Relaxed structures: Cmcm NbB(010) on I4/mmm Bi2O2Se(103)

9 cells of NbB(010) on 3 of Bi2O2Se(103), with [103] along [3-3-1]; the film is strained by +4.3% and +0.6% in the plane and −1.0% along its normal. The learned potential PET-MAD placed the film on the substrate, for up to three pairs of terminations. DFT then relaxed up to 6 Å on each side of the interface, with the rest of the substrate held and the rest of the film rigid, and the same atoms of each slab alone.

The interface (54 B, 48 Bi, 54 Nb, 48 O and 24 Se atoms), relaxed in r2SCAN+rVV10:
228
Lattice="-5.8267 -8.4443 0 5.8267 -8.4443 0 0 0 48" pbc="T T F"
O -1.971 -10.204 6.903
O 1.914 -10.204 6.903
O -0.029 -1.759 6.903
Bi -1.965 -12.443 7.432
Bi 1.919 -12.443 7.432
Bi -0.023 -3.998 7.432
Se -0.012 -14.897 7.697
Bi -3.964 -9.367 7.736
Bi -0.08 -9.367 7.736
Bi 3.804 -9.367 7.736
Se -1.955 -6.453 7.697
Se 1.93 -6.453 7.697
O -0.02 -11.511 8.241
O -1.963 -3.067 8.241
O 1.922 -3.067 8.241
O -1.952 -12.75 9.627
O 1.933 -12.75 9.627
O -0.009 -4.306 9.627
Bi -3.889 -6.596 10.031
Bi -0.004 -6.596 10.031
Bi 3.88 -6.596 10.031
Se -1.916 -9.255 10.261
Se 1.968 -9.255 10.261
Se 0.026 -0.81 10.261
Bi -0.011 -11.906 10.58
Bi -1.953 -3.462 10.58
Bi 1.931 -3.462 10.58
O -0.008 -14.091 11.048
O -1.95 -5.647 11.048
O 1.934 -5.647 11.048
O -3.885 -7.039 12.412
O 0 -7.039 12.412
O 3.885 -7.039 12.412
Bi -3.884 -9.292 12.948
Bi 0 -9.292 12.948
Bi 3.885 -9.292 12.948
Se -1.942 -11.931 13.115
Se 1.942 -11.931 13.115
Se 0 -3.487 13.115
Bi 0 -14.57 13.283
Bi -1.942 -6.126 13.283
Bi 1.942 -6.126 13.283
O 0 -16.823 13.818
O -1.942 -8.379 13.818
O 1.942 -8.379 13.818
O -3.884 -9.719 15.224
O 0 -9.719 15.224
O 3.885 -9.719 15.224
Bi 0 -11.972 15.759
Bi -1.942 -3.528 15.759
Bi 1.942 -3.528 15.759
Se -3.884 -6.167 15.927
Se 0 -6.167 15.927
Se 3.885 -6.167 15.927
Bi -1.942 -8.806 16.094
Bi 1.942 -8.806 16.094
Bi 0 -0.362 16.094
O -1.942 -11.059 16.63
O 1.942 -11.059 16.63
O 0 -2.615 16.63
O 0 -12.4 18.035
O -1.942 -3.955 18.035
O 1.942 -3.955 18.035
Bi 0 -14.653 18.571
Bi -1.942 -6.208 18.571
Bi 1.942 -6.208 18.571
Se -3.884 -8.848 18.738
Se 0 -8.848 18.738
Se 3.885 -8.848 18.738
Bi -1.942 -11.487 18.906
Bi 1.942 -11.487 18.906
Bi 0 -3.042 18.906
O -1.942 -13.74 19.441
O 1.942 -13.74 19.441
O 0 -5.295 19.441
O 0 -15.08 20.847
O -1.942 -6.636 20.847
O 1.942 -6.636 20.847
Bi -1.942 -8.889 21.383
Bi 1.942 -8.889 21.383
Bi 0 -0.444 21.383
Se 0 -11.528 21.55
Se -1.942 -3.084 21.55
Se 1.942 -3.084 21.55
Bi -3.885 -5.723 21.717
Bi 0 -5.723 21.717
Bi 3.885 -5.723 21.717
O -3.884 -7.976 22.253
O 0 -7.976 22.253
O 3.885 -7.976 22.253
O 1.962 -9.275 23.674
O -2.002 -9.212 23.654
O 0.014 -0.784 23.678
Bi -1.962 -11.529 24.107
Bi -0.078 -3.039 24.256
Se -0.027 -14.218 24.374
Bi 0.019 -8.487 24.435
Se -1.828 -5.742 24.393
Bi 1.876 -11.671 24.464
Bi 3.848 -8.456 24.477
Bi -3.893 -8.308 24.494
Se 2.002 -5.863 24.463
O -0.063 -10.627 24.684
O 3.898 -10.619 24.999
O -3.886 -10.493 25.084
O -1.968 -12.01 26.308
O 0.235 -3.654 26.46
O 1.476 -11.914 26.559
Bi -0.042 -5.737 26.653
Bi -1.659 -14.004 26.946
Bi -3.757 -11.113 27.301
Bi 0.13 -10.374 27.645
Bi -3.524 -5.288 27.568
Se -1.973 -8.274 27.799
O 2.376 -4.719 28.14
Bi 3.68 -10.57 28.175
O -0.327 -13.24 28.524
Se -5.388 -8.281 28.459
Se 1.81 -7.554 28.595
O -1.202 -5.531 28.619
Nb 0.742 -14.492 30.034
Nb -0.944 -11.871 29.995
Nb -0.547 -7.002 29.992
Nb -2.277 -4.336 30.031
Nb 1.488 -9.802 30.145
Nb -3.112 -8.808 30.069
Nb 4.068 -7.999 30.145
Nb 2.122 -5.234 30.072
Nb 0.205 -2.233 30.152
B -3.349 -11.239 30.848
B 1.178 -12.201 30.923
B 3.749 -10.326 30.93
B -0.786 -9.376 30.894
B -2.776 -6.583 30.942
B -0.07 -4.674 30.938
B -1.478 -14.139 30.956
B -5.322 -8.422 31.076
B 1.784 -7.514 31.088
B 2.463 -11.271 31.847
B -2.069 -10.309 31.779
B 1.195 -3.752 31.84
B -0.141 -13.144 31.857
B 5.041 -9.382 31.9
B 0.486 -8.449 31.897
B -4.041 -7.504 31.904
B 3.08 -6.595 31.922
B -1.415 -5.656 31.868
Nb -0.472 -15.485 32.645
Nb 2.13 -13.612 32.598
Nb -2.413 -12.661 32.581
Nb 0.184 -10.802 32.608
Nb -4.323 -9.873 32.633
Nb -1.764 -7.987 32.611
Nb -1.106 -3.283 32.603
Nb 2.779 -8.938 32.65
Nb 0.827 -6.106 32.651
Nb -2.077 -10.323 34.449
Nb 1.163 -3.755 34.45
Nb -0.141 -13.141 34.454
Nb 2.449 -11.261 34.456
Nb 5.04 -9.394 34.464
Nb 0.505 -8.456 34.47
Nb -4.019 -7.514 34.468
Nb 3.092 -6.573 34.466
Nb -1.436 -5.634 34.455
B -0.463 -15.488 35.183
B 2.127 -13.612 35.183
B -2.405 -12.674 35.183
B 0.184 -10.797 35.183
B -4.347 -9.859 35.183
B 2.774 -8.921 35.183
B -1.758 -7.982 35.183
B 0.832 -6.106 35.183
B -1.11 -3.291 35.183
B 0.832 -14.549 36.223
B -1.11 -11.734 36.223
B 1.48 -9.857 36.223
B -3.052 -8.919 36.223
B 4.069 -7.981 36.223
B -0.463 -7.042 36.223
B 2.127 -5.166 36.223
B -2.405 -4.228 36.223
B 0.185 -2.351 36.223
Nb -1.434 -14.079 36.941
Nb 1.156 -12.203 36.941
Nb -3.376 -11.265 36.941
Nb 3.745 -10.326 36.941
Nb -0.786 -9.388 36.941
Nb -5.318 -8.45 36.941
Nb 1.803 -7.512 36.941
Nb -2.729 -6.573 36.941
Nb -0.139 -4.697 36.941
Nb 0.832 -14.552 38.768
Nb -1.111 -11.737 38.768
Nb 1.479 -9.86 38.768
Nb -3.053 -8.922 38.768
Nb 4.069 -7.984 38.768
Nb -0.463 -7.045 38.768
Nb 2.126 -5.169 38.768
Nb -2.406 -4.231 38.768
Nb 0.184 -2.354 38.768
B -1.435 -14.082 39.495
B 1.154 -12.206 39.495
B -3.377 -11.267 39.495
B 3.744 -10.329 39.495
B -0.788 -9.391 39.495
B -5.32 -8.453 39.495
B 1.802 -7.514 39.495
B -2.73 -6.576 39.495
B -0.14 -4.699 39.495
B -0.14 -13.146 40.479
B 2.449 -11.27 40.479
B -2.083 -10.331 40.479
B 5.039 -9.393 40.479
B 0.507 -8.455 40.479
B -4.025 -7.517 40.479
B 3.097 -6.578 40.479
B -1.435 -5.64 40.479
B 1.154 -3.763 40.479
Nb -0.466 -15.489 41.173
Nb 2.124 -13.613 41.173
Nb -2.408 -12.675 41.173
Nb 0.182 -10.798 41.173
Nb -4.35 -9.86 41.173
Nb 2.772 -8.922 41.173
Nb -1.76 -7.983 41.173
Nb 0.829 -6.107 41.173
Nb -1.113 -3.292 41.173

The strained slab of Cmcm NbB(010) alone (54 B and 54 Nb atoms), relaxed in r2SCAN+rVV10:
108
Lattice="-5.8267 -8.4443 0 5.8267 -8.4443 0 0 0 24" pbc="T T F"
Nb 0.815 -14.557 6.484
Nb -1.127 -11.742 6.484
Nb 1.463 -9.865 6.484
Nb -3.069 -8.927 6.484
Nb 4.052 -7.989 6.484
Nb -0.479 -7.051 6.484
Nb 2.11 -5.174 6.484
Nb -2.422 -4.236 6.484
Nb 0.168 -2.359 6.484
B -1.451 -14.088 7.194
B 1.139 -12.211 7.194
B -3.393 -11.273 7.194
B 3.729 -10.335 7.194
B -0.803 -9.396 7.194
B -5.335 -8.458 7.194
B 1.786 -7.52 7.194
B -2.746 -6.581 7.194
B -0.156 -4.705 7.194
B -0.156 -13.149 8.168
B 2.434 -11.272 8.168
B -2.098 -10.334 8.168
B 5.024 -9.396 8.168
B 0.492 -8.458 8.168
B -4.04 -7.519 8.168
B 3.082 -6.581 8.168
B -1.45 -5.643 8.168
B 1.139 -3.766 8.168
Nb -0.479 -15.495 8.909
Nb 2.11 -13.618 8.909
Nb -2.421 -12.68 8.909
Nb 0.168 -10.803 8.909
Nb -4.364 -9.865 8.909
Nb 2.758 -8.927 8.909
Nb -1.774 -7.989 8.909
Nb 0.816 -6.112 8.909
Nb -1.127 -3.297 8.909
Nb -0.155 -13.149 10.761
Nb 2.434 -11.273 10.761
Nb -2.098 -10.334 10.761
Nb 5.024 -9.396 10.761
Nb 0.492 -8.458 10.761
Nb -4.04 -7.519 10.761
Nb 3.082 -6.581 10.761
Nb -1.45 -5.643 10.761
Nb 1.139 -3.766 10.761
B -0.479 -15.495 11.482
B 2.11 -13.619 11.482
B -2.421 -12.681 11.482
B 0.168 -10.804 11.482
B -4.364 -9.866 11.482
B 2.758 -8.927 11.482
B -1.774 -7.989 11.482
B 0.816 -6.113 11.482
B -1.127 -3.298 11.482
B 0.816 -14.555 12.522
B -1.126 -11.741 12.522
B 1.463 -9.864 12.522
B -3.069 -8.926 12.522
B 4.053 -7.988 12.522
B -0.479 -7.049 12.522
B 2.111 -5.173 12.522
B -2.421 -4.235 12.522
B 0.169 -2.358 12.522
Nb -1.45 -14.086 13.24
Nb 1.14 -12.21 13.24
Nb -3.392 -11.272 13.24
Nb 3.729 -10.333 13.24
Nb -0.803 -9.395 13.24
Nb -5.335 -8.457 13.24
Nb 1.787 -7.518 13.24
Nb -2.745 -6.58 13.24
Nb -0.155 -4.704 13.24
Nb 0.815 -14.558 15.067
Nb -1.127 -11.744 15.067
Nb 1.463 -9.867 15.067
Nb -3.069 -8.929 15.067
Nb 4.052 -7.991 15.067
Nb -0.479 -7.052 15.067
Nb 2.11 -5.176 15.067
Nb -2.422 -4.238 15.067
Nb 0.168 -2.361 15.067
B -1.451 -14.089 15.794
B 1.138 -12.212 15.794
B -3.394 -11.274 15.794
B 3.728 -10.336 15.794
B -0.804 -9.398 15.794
B -5.336 -8.46 15.794
B 1.786 -7.521 15.794
B -2.746 -6.583 15.794
B -0.157 -4.706 15.794
B -0.157 -13.153 16.778
B 2.433 -11.276 16.778
B -2.099 -10.338 16.778
B 5.023 -9.4 16.778
B 0.491 -8.462 16.778
B -4.041 -7.523 16.778
B 3.08 -6.585 16.778
B -1.452 -5.647 16.778
B 1.138 -3.77 16.778
Nb -0.482 -15.496 17.472
Nb 2.108 -13.62 17.472
Nb -2.424 -12.681 17.472
Nb 0.166 -10.805 17.472
Nb -4.366 -9.867 17.472
Nb 2.755 -8.928 17.472
Nb -1.777 -7.99 17.472
Nb 0.813 -6.114 17.472
Nb -1.129 -3.299 17.472
